Relaxed point defects in AgSiGeP3 (Cc)

Each is one defect in a periodic cell, named by the atoms that it adds and removes. Nearby atoms may have rearranged, and its site needn't be the most stable one. Unless it was free, the lattice is the bulk crystal's, which may come from another functional.

One P vacancy (Ag8Ge8P23Si8, charge -3), loosely relaxed in r2SCAN:
47
Lattice="-5.3889 5.8284 6.1494 -5.3889 -5.8284 6.1494 7.8452 5.8284 6.4158" pbc="T T T"
Ag -1.127 -0.957 3.123
P 1.273 2.819 3.806
P -2.202 1.125 3.876
Si -2.007 4.838 6.24
Ge -2.359 -2.732 6.327
Ge 1.179 2.844 6.262
Ag -2.443 0.57 6.378
Si 4.52 4.857 6.352
Si -4.709 -0.645 6.497
P -3.251 3.006 6.794
P 0.102 0.808 7.025
P 0.061 4.695 7.037
P 3.426 2.986 7.099
P 6.61 4.845 7.055
Ag -3.175 -0.896 8.826
Ge -6.371 -2.839 9.248
Si -6.385 1.006 9.245
Ge -3.21 2.946 9.161
Si 0.205 0.966 9.332
Si -3.026 6.738 9.278
Ge 3.426 2.976 9.505
Si 3.583 6.753 9.465
Ag 0.262 4.772 9.556
P -4.285 1.047 9.932
P -1.041 2.714 10.047
P -7.566 2.766 10.023
P -7.429 -0.884 10.093
P -0.922 -0.903 10.119
P 2.267 1.074 10.143
P -4.166 4.916 10.104
P -0.959 6.86 10.059
P 2.349 8.589 10.121
P 2.601 4.973 10.505
Ag -4.259 0.926 12.404
Ge -0.706 2.766 12.423
Si -4.056 4.793 12.42
Ag -0.9 6.717 12.531
Ge 2.301 8.753 12.519
Ag 2.383 1.113 12.646
P -5.319 3.035 13.07
P -1.999 4.623 13.144
P -8.473 0.847 13.163
P -1.955 0.852 13.345
P 1.679 3.402 13.39
P 1.426 6.733 13.368
Ge -5.277 2.923 15.449
Ag -1.92 4.865 15.627

One P vacancy (Ag8Ge8P23Si8, charge +1), loosely relaxed in r2SCAN:
47
Lattice="-5.3889 5.8284 6.1494 -5.3889 -5.8284 6.1494 7.8452 5.8284 6.4158" pbc="T T T"
Ge -1.094 2.909 3.139
Ag -1.111 -0.995 3.182
P 1.225 2.813 3.757
P -2.237 1.027 3.899
Ag -5.407 -4.843 6.214
Ge 1.16 2.913 6.228
Si -1.985 4.899 6.242
Si 4.538 4.874 6.319
Ge -2.151 -2.804 6.428
Si -5.165 -0.82 6.377
Ag -2.306 0.743 6.382
P -3.188 3.076 6.919
P 0.107 4.793 6.982
P 0.137 0.867 7.055
P 3.397 3.06 7.091
P 6.611 4.815 7.114
Ag -3.302 -1.1 8.312
Si -6.34 0.957 9.3
Ge -3.161 2.938 9.29
Si -3.021 6.739 9.318
Si 0.231 0.935 9.382
Ag 0.24 4.831 9.438
Ge 3.425 2.948 9.522
Si 3.549 6.773 9.508
P -4.15 0.869 9.788
P -7.438 -0.896 10.098
P -0.968 -0.912 10.091
P -7.554 2.772 10.115
P -0.9 2.782 10.09
P -4.162 4.922 10.147
P -0.938 6.866 10.054
P 2.303 1.031 10.166
P 2.389 8.621 10.188
P 2.511 4.946 10.427
Ag -4.127 0.948 12.252
Ge -0.886 2.92 12.499
Si -4.073 4.863 12.452
Ag -0.917 6.841 12.494
Ge 2.353 8.765 12.594
P -5.172 2.992 13.089
P -8.472 0.899 13.191
P -1.99 4.807 13.209
P -1.885 0.927 13.329
P 1.413 3.107 13.315
P 1.348 6.774 13.415
Ge -5.234 2.931 15.5
Ag -1.898 4.858 15.661

One P vacancy (Ag8Ge8P23Si8, charge -1), loosely relaxed in r2SCAN:
47
Lattice="-5.3889 5.8284 6.1494 -5.3889 -5.8284 6.1494 7.8452 5.8284 6.4158" pbc="T T T"
Ag -1.116 -0.985 3.141
P 1.223 2.788 3.762
P -2.215 1.067 3.905
Ag -5.427 -4.815 6.214
Ge 1.14 2.87 6.218
Si -1.992 4.832 6.239
Si 4.566 4.873 6.3
Ge -2.336 -2.775 6.366
Si -4.927 -0.678 6.384
Ag -2.545 0.478 6.401
P -3.151 2.976 6.901
P 0.084 0.821 7.016
P 0.092 4.748 6.983
P 3.394 3.06 7.058
P 6.632 4.803 7.079
Ag -3.211 -0.987 8.781
Ge -6.468 -2.875 9.256
Si 0.251 0.938 9.333
Si -6.364 1.004 9.274
Ge -3.17 2.933 9.297
Si -3.025 6.726 9.271
Ge 3.429 2.969 9.477
Ag 0.251 4.852 9.461
Si 3.595 6.775 9.471
P -4.243 0.99 9.932
P -7.576 2.762 10.034
P -7.432 -0.884 10.091
P -0.923 -0.903 10.092
P 2.3 1.065 10.14
P -0.888 2.77 10.071
P -4.162 4.913 10.128
P -0.965 6.881 10.059
P 2.384 8.596 10.167
P 2.549 4.968 10.405
Ag -4.165 0.96 12.398
Si -4.079 4.814 12.434
Ge -0.809 2.94 12.484
Ag -0.904 6.83 12.514
Ge 2.366 8.734 12.576
P -5.272 3.026 13.109
P -8.467 0.823 13.159
P -1.997 4.778 13.194
P -1.838 0.941 13.296
P 1.519 3.204 13.311
P 1.369 6.762 13.397
Ge -5.252 2.932 15.472
Ag -1.91 4.854 15.662

One Ag vacancy (Ag7Ge8P24Si8, charge -1), loosely relaxed in r2SCAN:
47
Lattice="-5.3889 5.8284 6.1494 -5.3889 -5.8284 6.1494 7.8452 5.8284 6.4158" pbc="T T T"
Ag -1.072 -0.972 3.022
P -2.192 1.059 3.812
P 1.152 2.752 3.865
Si -5.309 -0.988 6.149
Ge -2.174 -2.982 6.187
Si -2.013 4.887 6.204
Ag -2.079 0.973 6.278
Ge 1.164 2.881 6.262
Si 4.675 4.875 6.368
P -3.235 -1.074 6.898
P -3.19 3.054 6.901
P 0.047 4.753 6.98
P 6.793 4.935 6.96
P 0.246 0.872 7.128
P 3.44 3.064 7.058
Ge -6.496 -2.891 9.19
Si -6.353 0.955 9.252
Ge -3.192 2.948 9.298
Si -3.046 6.778 9.268
Ag -3.157 -0.986 9.364
Si 0.325 0.942 9.443
Ag 0.149 4.848 9.448
Ge 3.397 2.91 9.457
Si 3.591 6.78 9.465
P -7.532 2.784 9.922
P -7.461 -0.891 10.047
P -4.291 1.065 10.017
P -0.927 2.75 10.091
P -4.156 4.945 10.12
P -1.001 6.896 10.082
P 2.39 8.596 10.146
P -0.847 -0.891 10.21
P 2.474 4.943 10.265
P 2.289 1.135 10.43
Si -4.056 4.854 12.429
Ag -4.197 0.971 12.484
Ge -0.878 2.859 12.49
Ag -0.898 6.783 12.556
Ge 2.366 8.743 12.552
P -8.601 0.867 13.115
P -5.286 3.058 13.122
P 1.428 2.928 13.199
P -2.01 4.729 13.243
P -1.877 0.875 13.313
P 1.428 6.705 13.373
Ge -5.276 2.945 15.52
Ag -1.997 4.952 15.725

One Si vacancy (Ag8Ge8P24Si7, charge -4), loosely relaxed in r2SCAN:
47
Lattice="-5.3889 5.8284 6.1494 -5.3889 -5.8284 6.1494 7.8452 5.8284 6.4158" pbc="T T T"
Ag -1.088 -0.97 3.131
P -2.245 1.079 3.841
P 1.138 2.782 3.839
Ge 1.156 2.872 6.234
Si -2.025 4.855 6.215
Ge -2.18 -2.805 6.304
Ag -2.194 0.815 6.349
Si 4.634 4.887 6.345
P -3.565 -1.171 6.824
P -3.21 3.029 6.911
P 3.437 3.046 6.98
P 0.04 4.745 6.972
P 0.189 0.876 7.101
P 6.71 4.822 7.061
Ge -6.537 -2.912 9.125
Ag -3.086 -0.977 9.231
Si -6.396 0.997 9.182
Ge -3.169 2.934 9.296
Si -3.029 6.805 9.294
Si 0.299 0.984 9.401
Ge 3.427 3.073 9.409
Si 3.553 6.681 9.424
Ag 0.246 4.862 9.455
P -4.306 1.054 9.974
P -7.551 2.763 10.007
P -7.433 -0.892 10.07
P 2.365 1.14 10.142
P -0.905 2.779 10.12
P -4.128 4.952 10.134
P -0.971 6.896 10.081
P -0.813 -0.872 10.192
P 2.405 8.534 10.203
P 2.546 4.964 10.352
Ag -4.183 0.944 12.424
Si -4.052 4.864 12.448
Ge -0.792 2.86 12.561
Ag -0.793 6.795 12.58
Ag 2.335 1.154 12.653
Ge 2.267 8.593 12.65
P -8.487 0.911 13.148
P -5.22 3.043 13.133
P -2.001 4.746 13.19
P -1.881 0.885 13.277
P 1.44 3.389 13.252
P 1.531 6.511 13.382
Ge -5.218 2.942 15.53
Ag -1.949 4.845 15.684

One Si vacancy (Ag8Ge8P24Si7, charge -2), loosely relaxed in r2SCAN:
47
Lattice="-5.3889 5.8284 6.1494 -5.3889 -5.8284 6.1494 7.8452 5.8284 6.4158" pbc="T T T"
Ag -1.067 -0.957 3.085
P 1.211 2.84 3.738
P -2.139 1.092 3.887
Ge -2.303 -2.765 6.148
Ge 1.167 2.941 6.226
Si -1.975 4.894 6.28
Si 4.597 4.864 6.345
P -4.011 -1.018 6.38
Ag -2.265 0.725 6.375
P -3.174 3.053 6.924
P 3.431 3.017 7.029
P 6.685 4.796 7.037
P 0.155 0.919 7.073
P 0.095 4.772 7.119
P 3.432 6.645 7.225
Ag -3.102 -0.891 9.019
Ge -6.488 -2.893 9.127
Si -6.332 0.928 9.18
Ge -3.146 2.969 9.304
Si -2.99 6.805 9.289
Si 0.3 0.981 9.395
Ge 3.483 2.951 9.46
Si 3.646 6.718 9.529
Ag 0.357 4.814 9.652
P -7.488 2.741 9.916
P -4.245 1.052 9.965
P -7.375 -0.905 10.12
P -0.835 -0.888 10.14
P -4.133 4.976 10.122
P -0.919 6.893 10.08
P 2.358 1.068 10.19
P -0.908 2.748 10.174
P 2.435 8.556 10.2
P 2.772 4.896 10.607
Ag -4.257 0.983 12.426
Si -4.093 4.893 12.438
Ge -0.899 2.819 12.616
Ag -0.803 6.77 12.568
Ge 2.308 8.595 12.638
Ag 2.314 1.143 12.687
P -5.323 3.099 13.092
P -8.506 0.929 13.157
P -2.049 4.746 13.21
P 1.316 3.353 13.25
P 1.539 6.486 13.346
Ge -5.199 2.939 15.497
Ag -1.878 4.844 15.695

One Si vacancy (Ag8Ge8P24Si7, charge -3, atomic moments summing to 0.6 μB), relaxed in r2SCAN:
47
Lattice="-5.3889 5.8284 6.1494 -5.3889 -5.8284 6.1494 7.8452 5.8284 6.4158" pbc="T T T"
Ag -1.079 -0.962 3.103
P 1.151 2.803 3.796
P -2.216 1.079 3.857
Ge -2.197 -2.825 6.234
Ge 1.171 2.904 6.223
Si -2.009 4.86 6.244
Si 4.615 4.889 6.338
Ag -2.193 0.791 6.351
P -3.635 -1.149 6.703
P -3.204 3.031 6.918
P 3.438 3.042 6.988
P 0.062 4.753 7.027
P 6.695 4.822 7.044
P 0.191 0.905 7.085
Ge -6.539 -2.91 9.123
Ag -3.113 -0.934 9.176
Si -6.383 0.974 9.186
Ge -3.163 2.943 9.299
Si -3.019 6.805 9.3
Si 0.304 0.99 9.396
Ge 3.442 3.035 9.414
Ag 0.293 4.842 9.521
Si 3.578 6.689 9.458
P -4.297 1.06 9.981
P -7.529 2.764 9.977
P -7.41 -0.898 10.097
P -0.909 2.771 10.14
P -4.132 4.956 10.126
P -0.954 6.89 10.082
P -0.819 -0.877 10.159
P 2.368 1.118 10.153
P 2.418 8.541 10.208
P 2.621 4.933 10.424
Ag -4.219 0.965 12.431
Si -4.063 4.883 12.44
Ge -0.837 2.846 12.581
Ag -0.805 6.786 12.577
Ag 2.334 1.155 12.656
Ge 2.269 8.595 12.654
P -5.254 3.073 13.124
P -8.493 0.907 13.159
P -2.017 4.746 13.201
P -1.915 0.867 13.307
P 1.375 3.362 13.254
P 1.519 6.51 13.382
Ge -5.209 2.934 15.523
Ag -1.921 4.844 15.691

One Ge vacancy (Ag8Ge7P24Si8, charge -4), relaxed in r2SCAN:
47
Lattice="-5.3889 5.8284 6.1494 -5.3889 -5.8284 6.1494 7.8452 5.8284 6.4158" pbc="T T T"
Ag -1.105 -0.927 2.98
P -2.264 1.073 3.786
P 1.128 2.764 3.884
Ge -2.213 -2.943 6.17
Si -5.393 -0.852 6.215
Ag -2.152 1.094 6.27
Ge 1.191 2.901 6.3
Si -1.963 4.794 6.317
Si 4.801 4.903 6.384
P -3.279 -1.03 6.873
P -3.319 3.161 6.939
P 3.458 3.107 7.041
P 0.14 4.823 6.981
P 0.199 0.886 7.102
Si -6.352 0.934 9.147
Ge -3.126 2.959 9.212
Ge -6.548 -2.864 9.255
Si -3.058 6.779 9.32
Ag -3.149 -0.974 9.351
Si 0.293 0.927 9.413
Ge 3.411 2.959 9.446
Si 3.49 6.865 9.413
Ag 0.142 4.851 9.46
P -7.531 2.776 9.922
P -4.291 1.11 9.975
P -7.443 -0.865 10.144
P -0.91 2.733 10.13
P -4.161 4.928 10.127
P -1.007 6.928 10.09
P -0.814 -0.914 10.197
P 2.349 1.044 10.196
P 2.477 4.973 10.293
P 2.302 8.502 10.285
Ag -4.141 1.05 12.429
Si -4.074 4.872 12.425
Ge -0.896 2.87 12.524
Ag -0.842 6.797 12.604
Ag 2.277 0.799 12.716
P -5.324 3.079 13.091
P 1.382 10.196 13.114
P -8.517 0.856 13.17
P -2.02 4.758 13.22
P -1.851 0.857 13.274
P 1.383 3.035 13.271
P 1.534 6.912 13.334
Ge -5.181 2.923 15.487
Ag -1.949 4.746 15.732

One Ge vacancy (Ag8Ge7P24Si8, charge -3, atomic moments summing to 0.6 μB), relaxed in r2SCAN:
47
Lattice="-5.3889 5.8284 6.1494 -5.3889 -5.8284 6.1494 7.8452 5.8284 6.4158" pbc="T T T"
Ag -1.091 -0.912 2.986
P -2.251 1.078 3.779
P 1.136 2.765 3.883
Ge -2.195 -2.92 6.169
Si -5.383 -0.867 6.221
Ag -2.142 1.085 6.257
Ge 1.173 2.899 6.302
Si -1.954 4.802 6.308
Si 4.723 4.893 6.409
P -3.265 -1.022 6.886
P -3.303 3.161 6.922
P 0.144 4.828 6.986
P 0.2 0.881 7.11
P 3.431 3.072 7.068
Si -6.342 0.927 9.14
Ge -3.117 2.951 9.198
Ge -6.532 -2.856 9.253
Si -3.049 6.789 9.305
Ag -3.153 -0.967 9.361
Si 0.278 0.927 9.43
Ge 3.409 2.964 9.465
Ag 0.147 4.851 9.457
Si 3.483 6.881 9.46
P -7.519 2.777 9.894
P -4.289 1.116 9.976
P -7.44 -0.862 10.136
P -0.909 2.741 10.138
P -4.137 4.925 10.105
P -1.005 6.921 10.095
P -0.824 -0.919 10.213
P 2.344 1.033 10.202
P 2.475 4.976 10.308
P 2.296 8.567 10.291
Ag -4.141 1.046 12.421
Si -4.079 4.869 12.423
Ge -0.89 2.863 12.528
Ag -0.837 6.79 12.596
Ag 2.254 0.754 12.692
P -8.508 0.868 13.146
P -5.315 3.074 13.097
P 1.348 10.177 13.098
P -2.018 4.757 13.202
P -1.875 0.874 13.312
P 1.401 3.013 13.267
P 1.533 6.885 13.33
Ge -5.2 2.925 15.499
Ag -1.929 4.772 15.686

One interstitial P atom (Ag8Ge8P25Si8, charge +1), loosely relaxed in r2SCAN:
49
Lattice="-5.3889 5.8284 6.1494 -5.3889 -5.8284 6.1494 7.8452 5.8284 6.4158" pbc="T T T"
Ag -1.247 -0.882 3.079
Ge -1.017 2.943 3.139
P -2.253 1.138 3.887
P 1.248 2.848 3.885
Ge -2.161 -2.939 6.14
Si -5.323 -0.968 6.156
Si -2.075 4.882 6.152
Ge 1.177 2.838 6.269
Si 4.589 4.865 6.322
Ag -2.11 1.026 6.356
P -3.422 3.101 6.71
P -3.25 -1.065 6.872
P 0.035 4.765 6.901
P 3.411 3.065 7.051
P 6.636 4.782 7.059
P 0.258 0.837 7.154
P -1.396 2.936 8.761
Ge -3.635 3.2 9.084
Si -6.334 0.97 9.206
Ag -3.121 -0.855 9.317
Si -3.026 6.828 9.302
Ge 3.48 2.88 9.431
Ag 0.19 4.738 9.413
Si 0.615 0.749 9.454
Si 3.558 6.746 9.467
P -7.507 2.79 9.911
P -7.383 -0.889 10.015
P -4.284 1.172 9.969
P -0.962 6.84 10.048
P 2.306 8.568 10.021
P 2.683 0.851 10.128
P -4.334 5.141 10.111
P -0.805 -0.916 10.166
P 2.476 4.885 10.269
P -0.33 2.491 10.484
Ag -4.216 0.987 12.432
Si -4.084 4.866 12.368
Ge 2.239 8.729 12.362
Ag -0.868 6.869 12.498
Ag 2.428 0.98 12.565
Ge -0.864 2.848 12.747
P -1.989 4.788 13.022
P -5.302 3.071 13.059
P -8.501 0.91 13.158
P -1.926 0.836 13.339
P 1.423 6.719 13.328
P 1.41 3.029 13.353
Ge -5.323 2.907 15.428
Ag -1.753 4.624 15.458

One interstitial P atom (Ag8Ge8P25Si8, charge +3), loosely relaxed in r2SCAN:
49
Lattice="-5.3889 5.8284 6.1494 -5.3889 -5.8284 6.1494 7.8452 5.8284 6.4158" pbc="T T T"
Ag 0.033 1.066 1.21
Ag -1.008 -0.997 2.974
P -2.133 1.014 3.771
P 1.187 2.758 3.941
Ge -5.339 2.7 6.122
Ge -2.097 -2.889 6.207
Si -5.274 -0.976 6.157
Ag -2.12 0.971 6.213
Si -1.993 4.884 6.232
Ge 1.151 2.892 6.314
Si 4.544 4.874 6.286
P -3.227 -1.048 6.927
P -3.146 3.055 6.927
P 0.054 4.771 7.009
P 0.171 0.89 7.081
P 3.439 3.04 7.108
Ge -6.476 -2.859 9.289
Si -6.276 0.921 9.288
Ge -3.192 2.934 9.33
Ag -3.194 -1.004 9.356
Si 0.062 0.917 9.365
Ag 0.165 4.853 9.442
Si 3.649 6.697 9.429
Ge 0.134 8.708 9.368
Ge 3.518 2.999 9.475
Si -2.916 6.799 9.466
P -7.46 2.772 9.926
P 2.216 1.055 9.95
P -7.464 -0.863 10.075
P -4.235 1.044 10.077
P -0.938 2.794 10.099
P -4.121 4.95 10.131
P 2.41 8.465 10.131
P -0.894 -0.973 10.163
P 2.465 4.925 10.284
P -0.874 6.874 10.257
Si -4.119 4.86 12.441
Ag -4.181 0.958 12.518
Ge -0.932 2.843 12.475
Ag -0.834 6.809 12.694
P 1.347 10.551 12.972
P -5.259 3.038 13.128
P -2.03 4.752 13.146
P -8.293 0.944 13.342
P -1.883 0.862 13.301
P 1.297 3.115 13.292
P 1.46 6.657 13.426
Ag -2.026 4.733 15.538
P -2.553 5.682 17.747

One interstitial P atom (Ag8Ge8P25Si8, charge -1), relaxed in r2SCAN:
49
Lattice="-5.3889 5.8284 6.1494 -5.3889 -5.8284 6.1494 7.8452 5.8284 6.4158" pbc="T T T"
Ag -1.07 -0.871 3.168
P -2.238 1.159 3.763
P 1.184 2.59 3.83
Si -1.923 5.004 6.001
Ge -2.089 -2.864 6.077
Si -5.258 -0.918 6.115
Ag -5.367 -4.798 6.206
Ag -2.013 0.96 6.245
Ge 1.172 2.868 6.214
Si 4.648 4.878 6.324
P -3.136 3.134 6.35
P -3.208 -1.035 6.893
P 3.426 3.081 7.018
P 0.024 4.701 6.981
P 6.714 4.778 7.065
P 0.193 0.964 7.263
P -3.536 4.207 8.121
Si -6.241 1.061 9.135
Ge -6.435 -2.816 9.24
Si -3.084 6.444 9.182
Ge -0.03 8.688 9.333
Ag -3.179 -1.104 9.356
Ge 3.457 2.94 9.39
Ag 0.181 4.801 9.449
Si 3.56 6.793 9.423
Si 0.252 1.006 9.527
P -7.495 2.829 9.842
P -7.364 -0.746 9.905
Ge -3.206 2.954 9.917
P 2.253 8.575 9.98
P -4.276 0.957 10.078
P -1.072 6.789 10.074
P -0.859 -0.896 10.2
P 2.354 1.094 10.177
P 2.504 4.927 10.24
P -0.893 2.798 10.319
P -4.283 4.982 10.588
Ge 2.403 8.775 12.277
Ag -0.831 6.848 12.537
Ag -4.212 0.94 12.569
Ge -0.849 2.915 12.646
Si -4.056 4.949 12.766
P -8.39 1.012 13.041
P -5.274 3.073 13.16
P -1.863 0.886 13.298
P 1.417 3.106 13.296
P -1.926 4.826 13.314
P 1.528 6.813 13.267
Ag -1.911 4.841 15.758

One interstitial P atom (Ag8Ge8P25Si8, charge -3), loosely relaxed in r2SCAN:
49
Lattice="-5.3889 5.8284 6.1494 -5.3889 -5.8284 6.1494 7.8452 5.8284 6.4158" pbc="T T T"
Ag -0.983 -1.032 3.232
P -2.149 1.062 3.709
P 1.208 2.787 3.718
Ge 1.317 2.947 6.045
Ag -2.423 1.097 6.091
Ag -5.3 -4.823 6.238
Ge -2.055 -2.874 6.152
Si -5.295 -0.954 6.153
Si -1.953 4.893 6.152
Si 4.653 4.845 6.551
P -3.333 3.228 6.773
P -3.258 -1.056 6.899
P 0.09 4.687 6.954
P 1.247 0.914 7.084
P 3.462 3.073 7.137
P 6.739 4.808 7.17
P -0.696 0.635 7.794
Ge -2.868 2.935 9.098
Si -6.247 1.02 9.216
Ge -6.422 -2.844 9.255
Si -2.976 6.778 9.257
Ag -3.137 -0.883 9.402
Ag 0.154 4.817 9.433
Ge 3.402 2.886 9.475
Si 3.575 6.789 9.501
Si 0.056 1.043 9.789
P -7.378 -0.824 10.025
P -4.217 1.23 9.991
P -7.558 2.745 9.957
P -3.99 4.85 9.977
P -0.932 6.957 10.038
P 2.343 8.615 10.113
P 2.241 1.064 10.216
P 2.485 4.932 10.288
P -0.895 -0.899 10.477
P -0.908 2.864 10.493
Si -3.818 4.807 12.207
Ge 2.353 8.793 12.427
Ag -4.204 1.002 12.477
Ag -0.823 6.828 12.514
Ge -0.786 2.855 12.744
P -8.366 0.937 13.13
P -5.211 3.171 13.09
P -1.9 4.75 13.281
P 1.483 6.768 13.339
P -1.898 0.875 13.396
P 1.443 3.058 13.358
Ge -5.277 3.071 15.472
Ag -1.901 4.895 15.756

One interstitial P atom (Ag8Ge8P25Si8, charge +2, atomic moments summing to 0.5 μB), loosely relaxed in r2SCAN:
49
Lattice="-5.3889 5.8284 6.1494 -5.3889 -5.8284 6.1494 7.8452 5.8284 6.4158" pbc="T T T"
Ag -1.018 -0.98 2.974
P -2.165 1.027 3.769
P 1.181 2.751 3.962
Ge -5.349 2.707 6.108
Ge -2.091 -2.887 6.204
Si -5.274 -0.975 6.159
Ag -2.134 0.968 6.21
Si -1.997 4.881 6.24
Ge 1.164 2.891 6.319
Si 4.558 4.87 6.297
P -3.232 -1.059 6.939
P -3.159 3.053 6.928
P 0.053 4.764 7.019
P 0.161 0.887 7.078
P 3.44 3.045 7.128
Ag -5.346 -4.703 7.325
Ge -6.461 -2.878 9.274
Si -6.28 0.928 9.289
Ge -3.189 2.952 9.315
Ag -3.2 -1.005 9.376
Si 0.076 0.912 9.361
Si 3.626 6.7 9.432
Ge 0.135 8.712 9.361
Ge 3.508 2.977 9.495
Ag 0.167 4.845 9.457
Si -2.922 6.803 9.475
P 2.229 1.006 9.897
P -7.469 2.775 9.936
P -7.439 -0.874 10.081
P -4.239 1.064 10.062
P -0.936 2.777 10.097
P -4.133 4.953 10.135
P 2.386 8.452 10.136
P -0.892 -0.971 10.17
P -0.878 6.88 10.249
P 2.471 4.913 10.293
Si -4.11 4.864 12.44
Ag -4.193 0.957 12.506
Ge -0.935 2.838 12.457
Ag -0.83 6.817 12.69
P 1.359 10.567 12.988
P -5.26 3.044 13.132
P -2.02 4.745 13.126
P -1.89 0.857 13.299
P 1.267 3.141 13.298
P -8.29 0.949 13.355
P 1.463 6.663 13.426
Ag -1.953 4.684 15.527
P -2.537 5.7 17.753

One interstitial Ag atom (Ag9Ge8P24Si8, charge +1), loosely relaxed in r2SCAN:
49
Lattice="-5.3889 5.8284 6.1494 -5.3889 -5.8284 6.1494 7.8452 5.8284 6.4158" pbc="T T T"
Ag -1.052 -1.022 3.118
P -2.229 1.033 3.608
P 1.017 2.597 3.927
Ag -2.172 1.035 5.947
Si -5.319 -0.934 6.128
Ag -5.428 -4.827 6.238
Ge -2.148 -2.942 6.182
Si -2.008 4.898 6.197
Ge 1.131 2.91 6.285
Si 4.604 4.87 6.359
P -3.258 -1.069 6.901
P -3.226 3.103 6.893
P 3.399 3.07 7.043
P 0.037 4.787 6.987
P 0.23 0.904 7.131
P 6.676 4.767 7.086
Ag -2.068 0.782 8.525
Ge -6.554 -2.862 9.189
Si -6.364 0.948 9.227
Ge -3.261 3.04 9.33
Si -3.021 6.776 9.309
Ge 3.445 2.961 9.428
Ag 0.149 4.859 9.437
Si 3.52 6.771 9.395
Ag -3.312 -1.242 9.532
Si 0.388 0.961 9.456
P -7.536 2.763 9.944
P -4.308 1.075 10.013
P -7.472 -0.878 10.053
P -0.911 2.777 10.104
P -0.984 6.894 10.105
P 2.368 8.583 10.122
P -0.785 -0.907 10.214
P 2.431 1.069 10.205
P 2.46 4.937 10.249
P -4.178 5.006 10.157
Si -4.081 4.886 12.447
Ag -4.217 0.984 12.466
Ge -0.938 2.899 12.484
Ge 2.362 8.713 12.509
Ag -0.901 6.824 12.558
P -5.283 3.071 13.109
P -8.498 0.903 13.173
P 1.328 3.088 13.236
P -2.026 4.781 13.202
P -1.908 0.892 13.259
P 1.416 6.726 13.353
Ge -5.27 2.915 15.497
Ag -1.933 4.826 15.65

One interstitial Si atom (Ag8Ge8P24Si9, charge +4), loosely relaxed in r2SCAN:
49
Lattice="-5.3889 5.8284 6.1494 -5.3889 -5.8284 6.1494 7.8452 5.8284 6.4158" pbc="T T T"
Ag -1.108 -0.949 3.092
P -2.154 1.083 3.813
P 1.167 2.815 3.822
Ag -5.432 -4.884 6.217
Ge -2.169 -2.967 6.211
Si -5.28 -0.892 6.173
Ag -2.046 0.971 6.249
Ge 1.089 3.025 6.185
Si -2.032 4.877 6.191
Si 4.684 4.865 6.336
P -3.199 -1.036 6.917
P -3.137 3.028 6.908
P 0.012 4.839 7
P 0.39 0.855 7.149
P 3.353 3.132 7.132
P 6.729 4.728 7.084
Ge -6.474 -2.875 9.214
Ag -3.173 -0.938 9.338
Si -6.345 0.97 9.259
Ge -3.21 2.947 9.29
Si -3.069 6.792 9.32
Ag 0.152 4.883 9.436
Si 0.137 0.952 9.507
Si 3.628 6.8 9.484
Ge 3.511 3.144 9.555
P -7.444 -0.881 10.033
P -4.289 1.073 10.025
P -7.473 2.805 9.986
P -4.2 4.931 10.048
P 2.334 1.131 10.116
P -0.938 2.837 10.117
P -1.005 6.9 10.084
P -0.893 -0.923 10.226
P 2.374 8.569 10.165
P 2.43 5.045 10.313
Si -4.212 4.705 12.298
Ag -4.12 0.955 12.459
Ge -0.781 2.761 12.495
Ag -0.948 6.863 12.511
Ge 2.43 8.67 12.536
P -2.101 4.657 13.032
P -8.518 0.884 13.162
P -5.306 2.953 13.153
P 1.437 3.069 13.236
P -1.849 0.839 13.339
P 1.39 6.736 13.387
Si -2.819 6.577 14.061
Ge -5.269 2.95 15.537
Ag -1.898 4.77 15.632

One interstitial Si atom (Ag8Ge8P24Si9, charge +2), loosely relaxed in r2SCAN:
49
Lattice="-5.3889 5.8284 6.1494 -5.3889 -5.8284 6.1494 7.8452 5.8284 6.4158" pbc="T T T"
Ag -1.202 -0.943 3.139
P -2.248 1.111 3.819
P 1.104 2.779 3.9
Si -2.152 4.882 6.078
Ge -2.191 -2.942 6.158
Si -5.221 -0.964 6.189
Ag -2.166 0.972 6.273
Ge 1.137 2.811 6.282
Si 4.617 4.866 6.324
P -3.302 3.05 6.804
P -0.02 4.805 6.836
P -3.2 -1.082 7.012
P 3.416 3.037 6.993
P 0.139 0.856 7.087
P 6.654 4.742 7.106
Si -1.294 4.866 8.686
Ge -6.522 -2.867 9.232
Si -6.357 0.968 9.201
Ge -3.322 3.062 9.188
Si -3.173 6.739 9.269
Si 0.291 0.932 9.358
Ge 3.451 2.883 9.381
Si 3.578 6.805 9.412
Ag -3.181 -0.979 9.461
P -7.557 2.756 9.908
P -1.042 6.902 9.949
P -7.513 -0.861 9.955
P -4.308 1.108 9.968
P 2.32 1.053 10.145
P -1.002 2.714 10.08
P -4.316 4.974 10.142
P 2.346 8.59 10.081
P -0.861 -0.887 10.186
P 2.661 4.911 10.309
Ag 0.294 4.85 10.527
Ag -4.191 0.99 12.427
Si -4.125 4.865 12.401
Ag -0.878 6.788 12.45
Ge -0.916 2.887 12.526
Ge 2.321 8.702 12.458
Ag 2.35 0.961 12.581
P -8.573 0.912 13.113
P -5.305 3.049 13.068
P -2.056 4.776 13.148
P -1.898 0.866 13.271
P 1.368 3.061 13.269
P 1.429 6.705 13.316
Ge -5.246 2.997 15.42
Ag -1.982 4.843 15.597
